Relaxed structures from a DFT study of these cases:
- a 2-atom Ta cluster on bare monoclinic HfO2(-111)
- a single Ta adatom on bare monoclinic HfO2(-111)
- a 3-atom Ta cluster on bare monoclinic HfO2(-111)
- a 4-atom Ta cluster on bare monoclinic HfO2(-111)
- a 5-atom Ta cluster on bare monoclinic HfO2(-111)
- a 6-atom Ta cluster on bare monoclinic HfO2(-111)

They can include metastable forms and reference structures, such as a clean host or a free molecule. Learned potentials proposed many of the starting structures, and made any amorphous part.

A slab (Hf36O72Ta5, net moment 1 μB), relaxed in rev-vdW-DF2 with the first 36 atoms held:
113
Lattice="11.8704 0 0 -4.9449 11.0328 0 0 0 27.3" pbc="T T F"
O 7.924 3.174 2
O 2.319 6.852 2
O -3.286 10.529 2
O 10.59 0.416 2.448
O 4.985 4.093 2.448
O -0.62 7.771 2.448
O 4.385 0.5 2.553
O -1.22 4.177 2.553
O 5.045 7.855 2.553
O 8.164 0.628 2.949
Hf 9.442 2.306 2.904
O 2.559 4.306 2.949
Hf 3.837 5.984 2.904
O -3.046 7.983 2.949
Hf -1.768 9.662 2.904
O 1.771 1.988 3.136
O 8.036 5.665 3.136
O 2.431 9.343 3.136
Hf 3.79 2.556 3.16
Hf -1.815 6.234 3.16
Hf 4.451 9.911 3.16
Hf 6.25 0.095 3.445
Hf 0.579 0.316 3.425
Hf 0.645 3.772 3.445
Hf 6.844 3.994 3.425
Hf 6.91 7.45 3.445
Hf 1.239 7.671 3.425
O 5.826 2.098 3.943
O 0.221 5.776 3.943
O 6.486 9.454 3.943
O -0.571 2.208 4.154
O 5.695 5.886 4.154
O 0.09 9.564 4.154
O 8.513 3.06 4.492
O 2.908 6.738 4.492
O -2.697 10.416 4.492
O -1.898 6.553 5.121
O 3.736 2.886 5.153
O 4.384 10.223 5.151
O 6.646 0.182 5.522
O 1.028 3.814 5.514
O 7.283 7.547 5.499
O 0.233 0.263 5.748
O 0.889 7.631 5.733
O 6.49 3.933 5.751
Hf 6.139 9.374 6.044
Hf 5.486 2.03 6.054
Hf -0.116 5.696 6.06
O 4.219 0.428 6.216
Hf -0.287 2.232 6.32
O -1.383 4.091 6.289
Hf 5.989 5.921 6.321
O 4.887 7.776 6.301
Hf 0.372 9.59 6.292
Hf 8.526 3.54 6.523
Hf 2.92 7.162 6.523
Hf -2.667 10.881 6.494
O 9.612 1.675 6.555
O 4.06 5.325 6.572
O -1.577 9.051 6.574
Hf -2.843 7.422 6.741
Hf 8.376 0.085 6.768
Hf 2.772 3.769 6.783
O 1.78 1.83 7.094
O 8.009 5.521 7.054
O 2.435 9.162 7.089
O 1.642 5.588 7.22
O 7.222 1.934 7.344
O -3.997 9.266 7.313
O -1.115 6.662 7.557
O 4.545 2.856 7.711
O 5.211 10.291 7.674
O 0.427 10.075 8.341
O -0.336 2.406 8.387
O 5.934 6.26 8.404
O -2.377 10.911 8.642
O 8.813 3.625 8.726
O 3.206 7.186 8.701
O 2.457 3.644 8.886
O -3.227 7.292 8.88
O 3.076 11.013 8.864
O -0.136 4.997 9.197
Hf 1.465 1.696 9.301
Hf 2.161 9.063 9.292
Hf 7.608 1.979 9.408
Hf -3.624 9.338 9.364
Hf 7.558 5.461 9.461
Hf 1.86 5.611 9.491
O 0.763 7.46 9.498
Hf -1.232 6.868 9.596
Hf 4.468 3.123 9.705
Hf 5.154 10.611 9.652
O 0.278 0.082 9.848
O 6.471 3.723 9.804
O 6.334 8.803 9.836
Hf -1.238 3.472 9.922
Hf -0.528 10.713 9.945
O 5.739 1.349 9.982
Hf 4.997 7.196 10.015
O -1.771 8.952 10.226
O 9.461 1.574 10.305
O 3.284 1.575 10.386
O 3.957 5.163 10.433
O 3.946 9.111 10.351
O -2.351 5.391 10.645
O 0.484 2.683 10.853
O 6.573 6.31 10.904
O 0.93 9.585 10.905
Ta 0.891 7.415 11.693
Ta 0.908 4.251 12.108
Ta 2.998 5.742 12.189
Ta -1.139 5.808 12.421
Ta 1.014 6.072 13.98

A slab (Hf36O72Ta6, net moment 2 μB), relaxed in r2SCAN+rVV10 with the first 36 atoms held:
114
Lattice="11.8704 0 0 -4.9449 11.0328 0 0 0 27.3" pbc="T T F"
O 7.924 3.174 2
O 2.319 6.852 2
O -3.286 10.529 2
O 10.59 0.416 2.448
O 4.985 4.093 2.448
O -0.62 7.771 2.448
O 4.385 0.5 2.553
O -1.22 4.177 2.553
O 5.045 7.855 2.553
O 8.164 0.628 2.949
Hf 9.442 2.306 2.904
O 2.559 4.306 2.949
Hf 3.837 5.984 2.904
O -3.046 7.983 2.949
Hf -1.768 9.662 2.904
O 1.771 1.988 3.136
O 8.036 5.665 3.136
O 2.431 9.343 3.136
Hf 3.79 2.556 3.16
Hf -1.815 6.234 3.16
Hf 4.451 9.911 3.16
Hf 6.25 0.095 3.445
Hf 0.579 0.316 3.425
Hf 0.645 3.772 3.445
Hf 6.844 3.994 3.425
Hf 6.91 7.45 3.445
Hf 1.239 7.671 3.425
O 5.826 2.098 3.943
O 0.221 5.776 3.943
O 6.486 9.454 3.943
O -0.571 2.208 4.154
O 5.695 5.886 4.154
O 0.09 9.564 4.154
O 8.513 3.06 4.492
O 2.908 6.738 4.492
O -2.697 10.416 4.492
O 3.728 2.868 5.133
O -1.861 6.564 5.13
O 4.381 10.242 5.125
O 6.636 0.174 5.501
O 1.031 3.868 5.499
O 7.288 7.51 5.502
O 0.216 0.278 5.72
O 6.491 3.936 5.73
O 0.894 7.62 5.733
Hf 5.489 2.017 6.027
Hf -0.115 5.704 6.03
Hf 6.141 9.383 6.053
O -1.384 4.103 6.216
O 4.885 7.766 6.246
O 4.236 0.426 6.274
Hf -0.287 2.237 6.28
Hf 5.976 5.91 6.296
Hf 0.384 9.594 6.306
Hf 8.542 3.53 6.479
Hf 2.936 7.214 6.491
Hf -2.686 10.894 6.489
O 9.642 1.672 6.59
O 4.008 5.355 6.552
O -1.558 9.034 6.58
Hf 2.761 3.755 6.734
Hf -2.832 7.453 6.725
Hf 8.392 0.049 6.756
O 1.75 1.845 7.035
O 8.034 5.507 7.032
O 2.431 9.186 7.058
O -3.97 9.303 7.196
O 7.223 1.912 7.273
O 1.619 5.614 7.298
O 4.535 2.947 7.624
O -1.058 6.553 7.643
O 5.142 10.22 7.625
O -0.257 2.679 8.322
O 5.936 6.171 8.342
O 0.406 9.903 8.358
O 8.781 3.571 8.604
O -2.386 11.018 8.627
O 3.184 7.311 8.675
O 2.423 3.668 8.828
O -3.161 7.304 8.777
O 3.017 10.999 8.888
Hf 7.555 2.005 9.309
Hf 7.708 5.426 9.272
Hf 1.983 5.668 9.342
Hf -3.61 9.325 9.349
Hf 1.425 1.773 9.37
Hf 2.017 9.099 9.37
O 6.33 8.647 9.543
O 0.131 0.112 9.638
Hf 4.509 3.315 9.58
Hf -1.137 6.805 9.622
O 5.614 1.471 9.667
Hf 5.036 10.663 9.686
O 6.509 3.783 9.773
O 0.111 5.059 9.84
O 0.882 7.418 9.76
Hf -1.232 3.419 9.882
Hf 4.987 7.133 9.915
Hf -0.644 10.914 9.857
O -1.597 8.857 10.078
O 9.418 1.642 10.181
O 3.846 5.28 10.248
O -2.333 5.275 10.304
O 3.273 1.909 10.483
O 3.879 9.028 10.536
O 6.705 6.316 10.818
O 0.217 2.43 10.864
O 0.937 9.972 10.953
Ta 7.053 8.15 11.728
Ta -4.528 10.99 11.769
Ta -2.335 9.239 11.962
Ta 2.932 0.852 12.251
Ta 5.077 9.535 12.294
Ta -0.038 10.29 12.679

A slab (Hf36O72Ta6), relaxed in r2SCAN+rVV10 with the first 36 atoms held:
114
Lattice="11.8704 0 0 -4.9449 11.0328 0 0 0 27.3" pbc="T T F"
O 7.924 3.174 2
O 2.319 6.852 2
O -3.286 10.529 2
O 10.59 0.416 2.448
O 4.985 4.093 2.448
O -0.62 7.771 2.448
O 4.385 0.5 2.553
O -1.22 4.177 2.553
O 5.045 7.855 2.553
O 8.164 0.628 2.949
Hf 9.442 2.306 2.904
O 2.559 4.306 2.949
Hf 3.837 5.984 2.904
O -3.046 7.983 2.949
Hf -1.768 9.662 2.904
O 1.771 1.988 3.136
O 8.036 5.665 3.136
O 2.431 9.343 3.136
Hf 3.79 2.556 3.16
Hf -1.815 6.234 3.16
Hf 4.451 9.911 3.16
Hf 6.25 0.095 3.445
Hf 0.579 0.316 3.425
Hf 0.645 3.772 3.445
Hf 6.844 3.994 3.425
Hf 6.91 7.45 3.445
Hf 1.239 7.671 3.425
O 5.826 2.098 3.943
O 0.221 5.776 3.943
O 6.486 9.454 3.943
O -0.571 2.208 4.154
O 5.695 5.886 4.154
O 0.09 9.564 4.154
O 8.513 3.06 4.492
O 2.908 6.738 4.492
O -2.697 10.416 4.492
O 3.724 2.91 5.13
O -1.872 6.572 5.126
O 4.398 10.238 5.136
O 6.63 0.182 5.495
O 1.032 3.84 5.512
O 7.303 7.54 5.494
O 0.229 0.258 5.731
O 6.497 3.934 5.735
O 0.872 7.625 5.724
Hf 5.449 2.04 6.032
Hf 6.145 9.364 6.034
Hf -0.093 5.7 6.07
O 4.207 0.417 6.192
O -1.373 4.082 6.247
O 4.876 7.791 6.226
Hf -0.283 2.237 6.273
Hf 5.998 5.915 6.255
Hf 0.361 9.595 6.273
Hf 8.545 3.516 6.484
Hf 2.901 7.183 6.501
Hf -2.673 10.885 6.475
O 9.626 1.65 6.552
O 4.073 5.372 6.579
O -1.577 9.034 6.609
Hf 8.36 0.072 6.722
Hf 2.772 3.823 6.802
Hf -2.828 7.4 6.754
O 8.08 5.478 7.03
O 2.389 9.201 7.022
O 1.758 1.835 7.055
O 7.202 1.901 7.292
O 1.649 5.629 7.265
O -3.989 9.289 7.298
O 4.485 2.858 7.629
O -1.139 6.539 7.615
O 5.184 10.239 7.669
O 6.192 6.456 8.213
O -0.332 2.509 8.329
O 0.404 10.092 8.324
O 8.788 3.536 8.624
O 3.247 7.429 8.618
O -2.377 10.968 8.636
O 3.088 11.005 8.834
O 2.401 3.655 8.869
O -3.207 7.352 8.892
Hf 1.431 1.775 9.235
Hf 7.566 1.957 9.327
Hf 7.636 5.398 9.336
Hf 2.105 9.114 9.266
Hf -3.605 9.375 9.334
O 0.732 7.545 9.441
O 0.003 5.061 9.591
O 4.256 5.277 9.612
Hf -1.224 6.861 9.644
Hf 5.064 7.298 9.643
Hf 5.173 10.675 9.617
Hf 4.465 3.165 9.663
O 6.508 3.709 9.687
Hf 2.071 5.73 9.702
O 0.246 0.151 9.754
Hf -1.301 3.432 9.845
O 5.674 1.369 9.879
O 6.363 8.879 9.851
Hf -0.585 10.787 9.886
O 9.462 1.586 10.245
O 9.458 5.281 10.341
O -1.787 9.007 10.265
O 3.162 1.667 10.477
O 3.941 9.233 10.513
O 0.507 2.784 10.845
O 6.389 6.121 10.817
O 0.859 9.745 10.886
Ta 0.867 7.741 11.633
Ta 0.218 5.005 11.749
Ta 4.507 5.401 11.68
Ta 2.354 3.526 11.818
Ta 3.375 7.869 11.999
Ta 2.239 5.838 13.146

A slab (Hf36O72Ta6), relaxed in r2SCAN+rVV10 with the first 36 atoms held:
114
Lattice="11.8704 0 0 -4.9449 11.0328 0 0 0 27.3" pbc="T T F"
O 7.924 3.174 2
O 2.319 6.852 2
O -3.286 10.529 2
O 10.59 0.416 2.448
O 4.985 4.093 2.448
O -0.62 7.771 2.448
O 4.385 0.5 2.553
O -1.22 4.177 2.553
O 5.045 7.855 2.553
O 8.164 0.628 2.949
Hf 9.442 2.306 2.904
O 2.559 4.306 2.949
Hf 3.837 5.984 2.904
O -3.046 7.983 2.949
Hf -1.768 9.662 2.904
O 1.771 1.988 3.136
O 8.036 5.665 3.136
O 2.431 9.343 3.136
Hf 3.79 2.556 3.16
Hf -1.815 6.234 3.16
Hf 4.451 9.911 3.16
Hf 6.25 0.095 3.445
Hf 0.579 0.316 3.425
Hf 0.645 3.772 3.445
Hf 6.844 3.994 3.425
Hf 6.91 7.45 3.445
Hf 1.239 7.671 3.425
O 5.826 2.098 3.943
O 0.221 5.776 3.943
O 6.486 9.454 3.943
O -0.571 2.208 4.154
O 5.695 5.886 4.154
O 0.09 9.564 4.154
O 8.513 3.06 4.492
O 2.908 6.738 4.492
O -2.697 10.416 4.492
O 3.734 2.902 5.126
O -1.868 6.561 5.133
O 4.392 10.248 5.135
O 6.633 0.161 5.505
O 1.038 3.861 5.502
O 7.298 7.531 5.493
O 0.225 0.257 5.742
O 6.49 3.958 5.723
O 0.895 7.626 5.731
Hf -0.112 5.693 6.032
Hf 6.142 9.378 6.025
Hf 5.482 2.036 6.057
O 4.22 0.416 6.222
O -1.378 4.111 6.212
O 4.873 7.784 6.198
Hf -0.278 2.248 6.294
Hf 5.976 5.916 6.279
Hf 0.373 9.597 6.28
Hf 8.538 3.53 6.489
Hf 2.931 7.222 6.486
O -1.58 9.018 6.549
Hf -2.674 10.884 6.485
O 9.647 1.676 6.573
O 4.039 5.366 6.601
Hf -2.834 7.43 6.728
Hf 8.369 0.107 6.75
Hf 2.793 3.741 6.762
O 1.772 1.831 7.035
O 8.03 5.514 7.042
O 2.416 9.204 7.081
O 7.238 1.95 7.224
O 1.616 5.607 7.281
O -4.005 9.244 7.286
O 4.482 2.861 7.637
O 5.182 10.218 7.645
O -1.068 6.59 7.651
O -0.292 2.625 8.304
O 6.048 6.425 8.304
O 0.35 9.954 8.328
O 8.905 3.679 8.647
O 3.194 7.27 8.608
O -2.413 10.864 8.588
O 8.055 0.026 8.839
O -3.156 7.333 8.844
O 2.402 3.681 8.863
Hf 1.352 1.744 9.302
Hf 7.743 5.445 9.293
Hf 1.984 5.696 9.324
Hf 2.089 9.172 9.329
Hf -3.626 9.324 9.331
Hf 7.661 2.089 9.378
O 6.377 3.83 9.403
Hf -1.091 6.982 9.615
Hf 5.142 10.499 9.612
O 0.225 0.044 9.688
O 5.675 1.376 9.677
Hf 4.37 3.158 9.717
O 0.905 7.527 9.745
O 0.057 5.202 9.815
Hf 5 7.114 9.839
Hf -0.642 10.811 9.846
O 6.367 8.736 9.881
Hf -1.138 3.51 9.99
O 9.7 1.514 10.162
O 3.801 5.347 10.214
O 3.198 1.576 10.255
O -1.74 8.969 10.255
O 3.919 8.987 10.31
O -2.319 5.591 10.574
O 0.428 2.628 10.779
O 6.42 6.069 10.858
O 1.053 10.135 10.868
Ta 6.526 4.063 11.575
Ta 6.399 1.022 11.798
Ta 8.833 1.939 12.012
Ta 8.88 4.488 12.24
Ta 4.902 2.697 13.06
Ta 7.236 2.599 13.937

A slab (Hf36O72Ta6, net moment 2 μB), relaxed in r2SCAN+rVV10 with the first 36 atoms held:
114
Lattice="11.8704 0 0 -4.9449 11.0328 0 0 0 27.3" pbc="T T F"
O 7.924 3.174 2
O 2.319 6.852 2
O -3.286 10.529 2
O 10.59 0.416 2.448
O 4.985 4.093 2.448
O -0.62 7.771 2.448
O 4.385 0.5 2.553
O -1.22 4.177 2.553
O 5.045 7.855 2.553
O 8.164 0.628 2.949
Hf 9.442 2.306 2.904
O 2.559 4.306 2.949
Hf 3.837 5.984 2.904
O -3.046 7.983 2.949
Hf -1.768 9.662 2.904
O 1.771 1.988 3.136
O 8.036 5.665 3.136
O 2.431 9.343 3.136
Hf 3.79 2.556 3.16
Hf -1.815 6.234 3.16
Hf 4.451 9.911 3.16
Hf 6.25 0.095 3.445
Hf 0.579 0.316 3.425
Hf 0.645 3.772 3.445
Hf 6.844 3.994 3.425
Hf 6.91 7.45 3.445
Hf 1.239 7.671 3.425
O 5.826 2.098 3.943
O 0.221 5.776 3.943
O 6.486 9.454 3.943
O -0.571 2.208 4.154
O 5.695 5.886 4.154
O 0.09 9.564 4.154
O 8.513 3.06 4.492
O 2.908 6.738 4.492
O -2.697 10.416 4.492
O 3.748 2.887 5.126
O -1.867 6.584 5.134
O 4.37 10.255 5.123
O 6.652 0.183 5.51
O 1.027 3.863 5.493
O 7.296 7.489 5.502
O 0.219 0.28 5.723
O 6.508 3.94 5.743
O 0.901 7.641 5.738
Hf 5.512 2.007 6.04
Hf -0.134 5.711 6.027
Hf 6.139 9.383 6.042
O 4.222 0.434 6.199
O -1.4 4.114 6.183
O 4.882 7.759 6.216
Hf -0.297 2.247 6.274
Hf 5.979 5.91 6.28
Hf 0.379 9.624 6.299
Hf 8.538 3.515 6.503
O 4.014 5.357 6.527
Hf 2.93 7.235 6.488
Hf -2.683 10.866 6.478
O 9.649 1.68 6.581
O -1.549 9.024 6.572
Hf 2.778 3.778 6.692
Hf -2.837 7.461 6.746
Hf 8.411 0.07 6.8
O 1.769 1.84 7.008
O 8.048 5.508 7.1
O 2.395 9.223 7.122
O -3.973 9.28 7.2
O 7.221 1.918 7.335
O 1.593 5.604 7.268
O 4.526 2.907 7.628
O 5.113 10.159 7.581
O -1.07 6.558 7.664
O -0.26 2.792 8.296
O 5.938 6.182 8.328
O 0.345 10.086 8.344
O 8.885 3.526 8.64
O 3.21 7.185 8.586
O -2.307 10.936 8.595
O 2.425 3.698 8.785
O -3.125 7.399 8.841
O 8.178 0.085 8.996
Hf 1.498 1.763 9.163
O 0.118 0.162 9.259
Hf 7.717 5.451 9.302
Hf 1.957 5.664 9.302
Hf 1.962 9.185 9.365
Hf -3.574 9.417 9.389
Hf 7.582 2.049 9.46
Hf 4.478 3.254 9.581
Hf -1.147 6.921 9.632
O 0.874 7.469 9.636
O 6.331 8.602 9.564
O 6.501 3.841 9.699
Hf 5.185 10.334 9.706
O 5.68 1.515 9.864
Hf -1.202 3.527 9.903
O 0.101 5.136 9.945
Hf 4.902 6.981 9.861
Hf -0.6 10.903 9.981
O 3.282 1.778 10.272
O 3.812 5.247 10.268
O -2.325 5.374 10.31
O 3.772 8.796 10.43
O -1.629 8.918 10.383
O 0.356 2.438 10.769
O 6.705 6.368 10.828
O 0.994 10.025 10.821
O 9.112 2.235 10.884
Ta 0.25 0.431 11.482
Ta 6.779 8.297 11.668
Ta -2.968 9.519 12.139
Ta 9.747 0.879 12.326
Ta 4.556 9.339 12.34
Ta 6.626 10.311 13.756

A slab (Hf36O72Ta6, net moment 2 μB), relaxed in PBEsol with the first 36 atoms held:
114
Lattice="11.8704 0 0 -4.9449 11.0328 0 0 0 27.3" pbc="T T F"
O 7.924 3.174 2
O 2.319 6.852 2
O -3.286 10.529 2
O 10.59 0.416 2.448
O 4.985 4.093 2.448
O -0.62 7.771 2.448
O 4.385 0.5 2.553
O -1.22 4.177 2.553
O 5.045 7.855 2.553
O 8.164 0.628 2.949
Hf 9.442 2.306 2.904
O 2.559 4.306 2.949
Hf 3.837 5.984 2.904
O -3.046 7.983 2.949
Hf -1.768 9.662 2.904
O 1.771 1.988 3.136
O 8.036 5.665 3.136
O 2.431 9.343 3.136
Hf 3.79 2.556 3.16
Hf -1.815 6.234 3.16
Hf 4.451 9.911 3.16
Hf 6.25 0.095 3.445
Hf 0.579 0.316 3.425
Hf 0.645 3.772 3.445
Hf 6.844 3.994 3.425
Hf 6.91 7.45 3.445
Hf 1.239 7.671 3.425
O 5.826 2.098 3.943
O 0.221 5.776 3.943
O 6.486 9.454 3.943
O -0.571 2.208 4.154
O 5.695 5.886 4.154
O 0.09 9.564 4.154
O 8.513 3.06 4.492
O 2.908 6.738 4.492
O -2.697 10.416 4.492
O 3.727 2.868 5.133
O -1.861 6.56 5.128
O 4.381 10.243 5.126
O 6.635 0.176 5.5
O 1.029 3.868 5.497
O 7.284 7.511 5.5
O 0.216 0.277 5.716
O 6.491 3.934 5.727
O 0.896 7.62 5.73
Hf 5.486 2.012 6.021
Hf -0.117 5.699 6.022
Hf 6.136 9.379 6.048
O -1.387 4.101 6.213
O 4.88 7.764 6.239
O 4.232 0.423 6.267
Hf -0.286 2.239 6.275
Hf 5.979 5.913 6.294
Hf 0.387 9.598 6.307
Hf 8.536 3.526 6.478
Hf 2.931 7.214 6.49
Hf -2.692 10.893 6.487
O 9.642 1.672 6.592
O 4.011 5.356 6.559
O -1.557 9.036 6.581
Hf 2.762 3.756 6.737
Hf -2.829 7.455 6.722
Hf 8.393 0.049 6.763
O 1.743 1.846 7.035
O 8.029 5.505 7.03
O 2.429 9.187 7.059
O -3.97 9.3 7.188
O 7.222 1.911 7.27
O 1.62 5.611 7.294
O 4.527 2.936 7.62
O -1.057 6.554 7.631
O 5.141 10.212 7.632
O -0.261 2.677 8.317
O 5.941 6.196 8.337
O 0.409 9.914 8.358
O 8.777 3.575 8.605
O -2.396 11.022 8.624
O 3.176 7.317 8.677
O 2.42 3.663 8.829
O -3.154 7.297 8.769
O 3.006 11.004 8.889
Hf 7.55 2.01 9.304
Hf 7.706 5.425 9.263
Hf 1.985 5.673 9.334
Hf -3.595 9.319 9.334
Hf 1.417 1.773 9.364
Hf 2.009 9.104 9.372
Hf 4.499 3.305 9.576
Hf -1.136 6.798 9.609
O 6.363 8.625 9.563
O 0.131 0.1 9.656
O 5.611 1.478 9.691
O 6.497 3.788 9.749
Hf 5.024 10.675 9.688
O 0.109 5.061 9.832
O 0.88 7.415 9.766
Hf -1.231 3.42 9.876
Hf 4.981 7.134 9.912
Hf -0.651 10.912 9.864
O -1.587 8.853 10.058
O 9.411 1.646 10.182
O 3.846 5.278 10.235
O -2.334 5.276 10.301
O 3.26 1.895 10.489
O 3.898 9.036 10.524
O 0.222 2.441 10.85
O 6.692 6.295 10.821
O 0.924 9.966 10.963
Ta 7.055 8.117 11.705
Ta -4.519 10.939 11.755
Ta -2.35 9.262 11.922
Ta 2.933 0.867 12.27
Ta 5.112 9.51 12.279
Ta -0.069 10.331 12.662

A slab (Hf36O72Ta6, net moment 2 μB), relaxed in rev-vdW-DF2 with the first 36 atoms held:
114
Lattice="11.8704 0 0 -4.9449 11.0328 0 0 0 27.3" pbc="T T F"
O 7.924 3.174 2
O 2.319 6.852 2
O -3.286 10.529 2
O 10.59 0.416 2.448
O 4.985 4.093 2.448
O -0.62 7.771 2.448
O 4.385 0.5 2.553
O -1.22 4.177 2.553
O 5.045 7.855 2.553
O 8.164 0.628 2.949
Hf 9.442 2.306 2.904
O 2.559 4.306 2.949
Hf 3.837 5.984 2.904
O -3.046 7.983 2.949
Hf -1.768 9.662 2.904
O 1.771 1.988 3.136
O 8.036 5.665 3.136
O 2.431 9.343 3.136
Hf 3.79 2.556 3.16
Hf -1.815 6.234 3.16
Hf 4.451 9.911 3.16
Hf 6.25 0.095 3.445
Hf 0.579 0.316 3.425
Hf 0.645 3.772 3.445
Hf 6.844 3.994 3.425
Hf 6.91 7.45 3.445
Hf 1.239 7.671 3.425
O 5.826 2.098 3.943
O 0.221 5.776 3.943
O 6.486 9.454 3.943
O -0.571 2.208 4.154
O 5.695 5.886 4.154
O 0.09 9.564 4.154
O 8.513 3.06 4.492
O 2.908 6.738 4.492
O -2.697 10.416 4.492
O 3.722 2.865 5.148
O -1.867 6.562 5.144
O 4.377 10.241 5.141
O 6.638 0.176 5.514
O 1.034 3.868 5.512
O 7.29 7.512 5.515
O 0.215 0.273 5.736
O 6.488 3.932 5.748
O 0.891 7.616 5.75
Hf 5.487 2.013 6.042
Hf -0.118 5.702 6.044
Hf 6.139 9.382 6.07
O -1.389 4.1 6.238
O 4.229 0.422 6.298
Hf -0.287 2.237 6.299
Hf 5.977 5.911 6.32
O 4.88 7.764 6.267
Hf 0.387 9.597 6.333
Hf 8.533 3.518 6.499
Hf 2.927 7.207 6.511
Hf -2.694 10.882 6.511
O 9.639 1.668 6.604
O 4.008 5.349 6.57
O -1.561 9.029 6.599
Hf 8.392 0.04 6.79
Hf 2.762 3.747 6.765
Hf -2.835 7.445 6.756
O 1.744 1.839 7.067
O 8.029 5.502 7.062
O 2.429 9.182 7.082
O -3.978 9.293 7.239
O 7.215 1.901 7.312
O 1.613 5.604 7.333
O 4.536 2.934 7.663
O -1.056 6.548 7.675
O 5.151 10.217 7.669
O -0.276 2.654 8.362
O 5.926 6.169 8.382
O 0.396 9.893 8.4
O 8.778 3.565 8.64
O 3.179 7.307 8.712
O -2.401 11.009 8.674
O -3.165 7.291 8.825
O 2.42 3.654 8.872
O 3.011 10.988 8.935
Hf 7.698 5.413 9.316
Hf 1.412 1.767 9.411
Hf 7.55 1.996 9.361
Hf 1.981 5.662 9.389
Hf 2.006 9.095 9.429
Hf -3.609 9.308 9.406
Hf 4.497 3.295 9.635
O 6.328 8.634 9.609
O 0.13 0.095 9.731
O 5.605 1.458 9.734
Hf -1.141 6.788 9.666
O 6.5 3.774 9.831
O 0.879 7.405 9.841
Hf 5.025 10.64 9.75
Hf -1.241 3.405 9.942
O 0.102 5.045 9.876
Hf -0.659 10.896 9.931
Hf 4.973 7.125 9.979
O -1.592 8.839 10.138
O 9.405 1.633 10.26
O 3.834 5.269 10.316
O -2.345 5.265 10.377
O 3.253 1.884 10.556
O 3.879 9.017 10.594
O 0.236 2.446 10.915
O 6.695 6.292 10.883
O 0.936 9.965 11.025
Ta 7.062 8.096 11.828
Ta -4.522 10.928 11.858
Ta -2.346 9.256 12.026
Ta 2.951 0.873 12.373
Ta 5.112 9.508 12.392
Ta -0.038 10.336 12.753

A slab (Hf36O72Ta6), relaxed in PBEsol with the first 36 atoms held:
114
Lattice="11.8704 0 0 -4.9449 11.0328 0 0 0 27.3" pbc="T T F"
O 7.924 3.174 2
O 2.319 6.852 2
O -3.286 10.529 2
O 10.59 0.416 2.448
O 4.985 4.093 2.448
O -0.62 7.771 2.448
O 4.385 0.5 2.553
O -1.22 4.177 2.553
O 5.045 7.855 2.553
O 8.164 0.628 2.949
Hf 9.442 2.306 2.904
O 2.559 4.306 2.949
Hf 3.837 5.984 2.904
O -3.046 7.983 2.949
Hf -1.768 9.662 2.904
O 1.771 1.988 3.136
O 8.036 5.665 3.136
O 2.431 9.343 3.136
Hf 3.79 2.556 3.16
Hf -1.815 6.234 3.16
Hf 4.451 9.911 3.16
Hf 6.25 0.095 3.445
Hf 0.579 0.316 3.425
Hf 0.645 3.772 3.445
Hf 6.844 3.994 3.425
Hf 6.91 7.45 3.445
Hf 1.239 7.671 3.425
O 5.826 2.098 3.943
O 0.221 5.776 3.943
O 6.486 9.454 3.943
O -0.571 2.208 4.154
O 5.695 5.886 4.154
O 0.09 9.564 4.154
O 8.513 3.06 4.492
O 2.908 6.738 4.492
O -2.697 10.416 4.492
O 3.721 2.902 5.127
O -1.873 6.568 5.128
O 4.397 10.236 5.135
O 6.626 0.182 5.494
O 1.028 3.841 5.509
O 7.303 7.54 5.494
O 0.23 0.256 5.726
O 6.501 3.933 5.729
O 0.872 7.624 5.718
Hf 5.444 2.037 6.027
Hf 6.141 9.358 6.028
Hf -0.097 5.696 6.063
O 4.204 0.413 6.199
O -1.377 4.081 6.245
O 4.874 7.789 6.225
Hf -0.278 2.237 6.271
Hf 6 5.917 6.253
Hf 0.362 9.596 6.27
Hf 8.54 3.513 6.483
Hf 2.896 7.181 6.499
Hf -2.679 10.883 6.477
O 9.628 1.651 6.551
O 4.072 5.375 6.571
O -1.579 9.034 6.606
Hf 8.361 0.073 6.723
Hf 2.775 3.825 6.795
Hf -2.828 7.401 6.76
O 8.075 5.477 7.034
O 2.383 9.2 7.023
O 1.754 1.833 7.056
O 7.204 1.896 7.287
O 1.647 5.628 7.261
O -3.99 9.286 7.297
O 4.489 2.867 7.618
O -1.137 6.54 7.62
O 5.18 10.239 7.663
O 6.183 6.448 8.218
O -0.329 2.523 8.325
O 0.399 10.074 8.326
O 8.775 3.539 8.624
O 3.242 7.427 8.615
O -2.387 10.968 8.645
O 2.399 3.649 8.847
O 3.082 10.998 8.831
O -3.216 7.346 8.892
Hf 1.423 1.78 9.242
Hf 7.56 1.954 9.32
Hf 7.624 5.383 9.326
Hf 2.103 9.109 9.264
Hf -3.614 9.377 9.332
O 0.735 7.526 9.458
O 0.003 5.059 9.6
O 4.244 5.268 9.599
Hf -1.241 6.854 9.644
Hf 5.164 10.667 9.611
Hf 4.449 3.148 9.662
O 6.499 3.697 9.69
Hf 2.077 5.712 9.685
Hf 5.053 7.29 9.653
O 0.235 0.153 9.757
Hf -1.309 3.43 9.838
O 5.666 1.355 9.874
O 6.352 8.879 9.858
Hf -0.591 10.773 9.882
O 9.455 1.584 10.234
O 9.453 5.274 10.337
O -1.8 8.994 10.259
O 3.157 1.665 10.488
O 3.925 9.239 10.522
O 6.377 6.098 10.82
O 0.482 2.797 10.858
O 0.839 9.721 10.889
Ta 0.88 7.71 11.604
Ta 0.232 4.992 11.742
Ta 4.514 5.364 11.654
Ta 2.33 3.519 11.788
Ta 3.358 7.847 11.972
Ta 2.275 5.813 13.126
